Relaxed structures: Fd-3m YPt2(100) on Pa-3 RuS2(100)

1 cell of YPt2(100) on 1 of RuS2(100), with [01-1] along [010]; the film is strained by +4.1% and +4.1% in the plane and −4.0% along its normal. The learned potential PET-MAD placed the film on the substrate, for up to three pairs of terminations. DFT then relaxed up to 6 Å on each side of the interface, with the rest of the substrate held and the rest of the film rigid, and the same atoms of each slab alone.

The interface (14 Pt, 16 Ru, 32 S and 7 Y atoms), relaxed in r2SCAN+rVV10:
69
Lattice="5.6178 0 0 0 5.6178 0 0 0 48" pbc="T T F"
S 4.988 0.564 7.142
S 3.441 3.375 7.146
Ru 5.586 2.696 7.843
Ru 2.845 5.503 7.845
S 2.179 2.099 8.348
S 0.631 4.908 8.35
S 4.995 2.156 9.913
S 3.435 4.965 9.916
Ru 2.824 2.804 10.557
Ru 5.607 5.613 10.556
S 2.17 0.631 11.197
S 0.641 3.44 11.196
S 4.989 0.629 12.74
S 3.438 3.438 12.74
Ru 2.809 0 13.368
Ru 0 2.809 13.368
S 2.18 2.18 13.997
S 0.629 4.989 13.997
S 4.989 2.18 15.549
S 3.438 4.989 15.549
Ru 0 0 16.177
Ru 2.809 2.809 16.177
S 2.18 0.629 16.806
S 0.629 3.438 16.806
S 4.989 0.629 18.358
S 3.438 3.438 18.358
Ru 2.809 0 18.986
Ru 0 2.809 18.986
S 2.18 2.18 19.615
S 0.629 4.989 19.615
S 4.989 2.18 21.166
S 3.438 4.989 21.166
Ru 0 0 21.795
Ru 2.809 2.809 21.795
S 2.18 0.629 22.424
S 0.629 3.438 22.424
S 4.989 0.636 23.964
S 3.443 3.434 23.964
Ru 0.003 2.81 24.623
Ru 2.809 5.615 24.592
S 2.183 2.179 25.241
S 0.642 4.984 25.222
S 3.532 4.916 26.705
S 4.968 2.151 26.813
Ru 0.083 0.022 27.373
Ru 2.801 2.756 27.45
S 0.749 3.544 28.087
S 2.041 0.746 28.295
Y 4.108 4.482 29.306
Pt 0.256 1.201 30.035
Pt 3.042 1.756 30.144
Y 1.373 4.198 30.997
Pt 4.242 0.118 31.949
Pt 4.63 2.838 31.921
Y 1.622 1.43 32.806
Pt 3.019 4.171 33.7
Pt 0.206 4.367 33.747
Y 4.435 1.474 34.639
Pt 1.626 0.068 35.554
Pt 1.629 2.877 35.556
Y 4.446 4.28 36.449
Pt 0.254 1.477 37.391
Pt 3.028 1.468 37.372
Y 1.639 4.282 38.279
Pt 4.445 0.035 39.123
Pt 4.431 2.896 39.134
Y 1.653 1.482 40.226
Pt 0.359 4.269 40.81
Pt 2.909 4.284 40.82

The strained slab of Fd-3m YPt2(100) alone (14 Pt and 7 Y atoms), relaxed in r2SCAN+rVV10:
21
Lattice="5.6178 0 0 0 5.6178 0 0 0 25.6" pbc="T T F"
Y 4.17 4.879 7.075
Pt 0.073 1.467 7.889
Pt 2.64 1.461 7.891
Y 1.362 4.353 8.861
Pt 4.164 3.191 9.329
Pt 4.168 0.354 9.819
Y 1.355 1.535 10.605
Pt 5.556 4.299 11.447
Pt 2.782 4.301 11.453
Y 4.164 1.534 12.379
Pt 1.354 0.129 13.294
Pt 1.357 2.938 13.296
Y 4.175 4.341 14.189
Pt 2.756 1.529 15.112
Pt 5.6 1.538 15.131
Y 1.367 4.343 16.019
Pt 4.173 0.095 16.863
Pt 4.159 2.957 16.874
Y 1.382 1.542 17.966
Pt 0.087 4.329 18.55
Pt 2.637 4.345 18.56

The interface (14 Pt, 16 Ru, 32 S and 7 Y atoms), relaxed in r2SCAN+rVV10:
69
Lattice="5.6178 0 0 0 5.6178 0 0 0 48" pbc="T T F"
S 4.988 0.564 7.064
S 3.441 3.375 7.068
Ru 5.586 2.696 7.766
Ru 2.845 5.503 7.767
S 2.179 2.099 8.271
S 0.631 4.908 8.272
S 4.995 2.156 9.835
S 3.435 4.965 9.839
Ru 2.824 2.804 10.479
Ru 5.607 5.613 10.479
S 2.17 0.631 11.12
S 0.641 3.44 11.118
S 4.989 0.629 12.662
S 3.438 3.438 12.662
Ru 2.809 0 13.291
Ru 0 2.809 13.291
S 2.18 2.18 13.92
S 0.629 4.989 13.92
S 4.989 2.18 15.471
S 3.438 4.989 15.471
Ru 0 0 16.1
Ru 2.809 2.809 16.1
S 2.18 0.629 16.729
S 0.629 3.438 16.729
S 4.989 0.629 18.28
S 3.438 3.438 18.28
Ru 2.809 0 18.909
Ru 0 2.809 18.909
S 2.18 2.18 19.537
S 0.629 4.989 19.537
S 4.989 2.18 21.089
S 3.438 4.989 21.089
Ru 0 0 21.718
Ru 2.809 2.809 21.718
S 2.18 0.629 22.346
S 0.629 3.438 22.346
S 4.98 0.634 23.885
S 3.432 3.446 23.892
Ru 2.795 0.005 24.539
Ru 5.614 2.818 24.525
S 2.163 2.187 25.177
S 0.634 4.985 25.164
S 4.923 2.128 26.625
S 3.508 4.924 26.684
Ru 0.012 0.041 27.285
Ru 2.813 2.793 27.368
S 0.797 3.64 28.074
S 1.988 0.795 28.167
Pt 4.711 2.012 29.2
Y 3.769 4.832 29.524
Pt 1.01 0.621 30.435
Pt 1 3.484 30.474
Y 3.395 2.001 31.483
Pt 2.419 4.841 32.291
Pt 5.288 4.886 32.388
Y 0.703 2.042 33.183
Pt 3.766 0.649 34.136
Pt 3.767 3.458 34.137
Y 0.958 4.862 35.052
Pt 2.361 2.056 35.968
Pt 5.17 2.053 35.967
Y 3.767 4.674 36.889
Pt 0.959 0.645 37.792
Pt 0.955 3.478 37.817
Y 3.767 1.779 38.571
Pt 2.43 4.933 39.613
Pt 5.104 4.938 39.615
Y 0.96 2.038 40.425
Pt 3.773 2.951 40.904

The strained slab of Fd-3m YPt2(100) alone (14 Pt and 7 Y atoms), relaxed in r2SCAN+rVV10:
21
Lattice="5.6178 0 0 0 5.6178 0 0 0 25.6" pbc="T T F"
Pt 4.581 2.17 6.957
Y 3.619 4.97 7.429
Pt 0.932 0.837 8.226
Pt 0.923 3.497 8.24
Y 3.36 2.16 9.27
Pt 5.095 4.989 10.001
Pt 2.247 4.978 10.051
Y 0.644 2.181 10.972
Pt 3.68 0.774 11.88
Pt 3.681 3.583 11.881
Y 0.872 4.987 12.796
Pt 2.276 2.181 13.712
Pt 5.084 2.178 13.711
Y 3.682 4.799 14.633
Pt 0.874 0.77 15.536
Pt 0.869 3.603 15.561
Y 3.682 1.904 16.315
Pt 2.345 5.058 17.357
Pt 5.019 5.063 17.36
Y 0.874 2.163 18.169
Pt 3.688 3.076 18.648

The interface (14 Pt, 16 Ru, 32 S and 7 Y atoms), relaxed in r2SCAN+rVV10:
69
Lattice="5.6178 0 0 0 5.6178 0 0 0 48" pbc="T T F"
S 4.988 0.564 6.961
S 3.441 3.375 6.965
Ru 5.586 2.696 7.662
Ru 2.845 5.503 7.664
S 2.179 2.099 8.167
S 0.631 4.908 8.169
S 4.995 2.156 9.732
S 3.435 4.965 9.736
Ru 2.824 2.804 10.376
Ru 5.607 5.613 10.375
S 2.17 0.631 11.017
S 0.641 3.44 11.015
S 4.989 0.629 12.559
S 3.438 3.438 12.559
Ru 2.809 0 13.188
Ru 0 2.809 13.188
S 2.18 2.18 13.816
S 0.629 4.989 13.816
S 4.989 2.18 15.368
S 3.438 4.989 15.368
Ru 0 0 15.996
Ru 2.809 2.809 15.996
S 2.18 0.629 16.625
S 0.629 3.438 16.625
S 4.989 0.629 18.177
S 3.438 3.438 18.177
Ru 2.809 0 18.805
Ru 0 2.809 18.805
S 2.18 2.18 19.434
S 0.629 4.989 19.434
S 4.989 2.18 20.986
S 3.438 4.989 20.986
Ru 0 0 21.614
Ru 2.809 2.809 21.614
S 2.18 0.629 22.243
S 0.629 3.438 22.243
S 4.987 0.619 23.787
S 3.438 3.429 23.792
Ru 5.614 2.788 24.428
Ru 2.809 5.601 24.424
S 0.639 4.978 25.049
S 2.169 2.163 25.071
S 4.957 2.103 26.59
S 3.441 4.937 26.595
Ru 2.808 2.776 27.221
Ru 0.001 5.539 27.2
S 2.161 0.626 27.84
S 0.647 3.435 27.803
Pt 4.523 3.301 29.517
Pt 4.477 0.437 29.603
Y 1.749 4.714 30.09
Pt 3.046 2.042 31.273
Pt 0.206 1.854 31.37
Y 4.541 4.681 32.113
Pt 1.768 0.333 32.907
Pt 1.618 3.158 33.195
Y 4.45 1.871 33.944
Pt 0.265 4.726 34.875
Pt 3.074 4.723 34.873
Y 1.671 1.915 35.789
Pt 4.481 0.518 36.689
Pt 4.476 3.315 36.691
Y 1.672 4.725 37.599
Pt 0.263 1.923 38.548
Pt 3.068 1.907 38.545
Y 4.484 4.726 39.298
Pt 1.651 0.397 40.3
Pt 1.68 3.432 40.3
Y 4.465 1.915 41.018

The strained slab of Fd-3m YPt2(100) alone (14 Pt and 7 Y atoms), relaxed in r2SCAN+rVV10:
21
Lattice="5.6178 0 0 0 5.6178 0 0 0 25.6" pbc="T T F"
Pt 4.47 0.372 7.088
Pt 4.484 3.404 7.161
Y 1.658 4.798 7.759
Pt 0.244 1.835 8.791
Pt 3.109 1.848 8.806
Y 4.469 4.707 9.643
Pt 1.661 3.43 10.398
Pt 1.67 0.635 10.692
Y 4.481 1.89 11.48
Pt 0.263 4.66 12.376
Pt 3.071 4.657 12.374
Y 1.669 1.85 13.29
Pt 4.479 0.452 14.189
Pt 4.474 3.249 14.192
Y 1.67 4.659 15.099
Pt 3.066 1.841 16.046
Pt 0.261 1.858 16.049
Y 4.482 4.661 16.799
Pt 1.648 0.331 17.801
Pt 1.678 3.367 17.801
Y 4.463 1.849 18.518
